Relaxed structures: PtBi2 with Zn on 2 of 8 Pt sites and Pb on 5 of 16 Bi sites

The cell and atoms relaxed within their starting symmetry. The learned potential PET-MAD chose the sites of any additives.

The crystal (Bi11Pb5Pt6Zn2), relaxed in r2SCAN:
24
Lattice="6.8932 0.0004 -0.0289 0.0004 6.9612 0.0077 -0.0579 0.0149 13.3354" pbc="T T T"
Bi 4.431 5.574 0.838
Pb 5.846 2.076 0.925
Pt 0.033 4.576 1.633
Pt 3.388 1.058 1.714
Bi 0.89 0.12 2.409
Bi 2.559 3.656 2.365
Bi 6.039 3.793 4.138
Bi 4.19 0.22 4.229
Pt 3.487 4.554 4.846
Zn 6.78 1.196 4.891
Pb 1.11 5.656 5.711
Bi 2.435 2.188 5.868
Pb 4.453 4.789 7.447
Pb 5.717 1.305 7.629
Zn 0.069 5.791 8.441
Pt 3.34 2.409 8.474
Bi 2.641 6.721 9.08
Bi 0.792 3.179 9.178
Bi 4.272 3.332 10.923
Bi 5.936 6.871 10.901
Pt 3.441 5.923 11.597
Pt 6.794 2.412 11.681
Pb 0.982 4.911 12.386
Bi 2.403 1.408 12.464
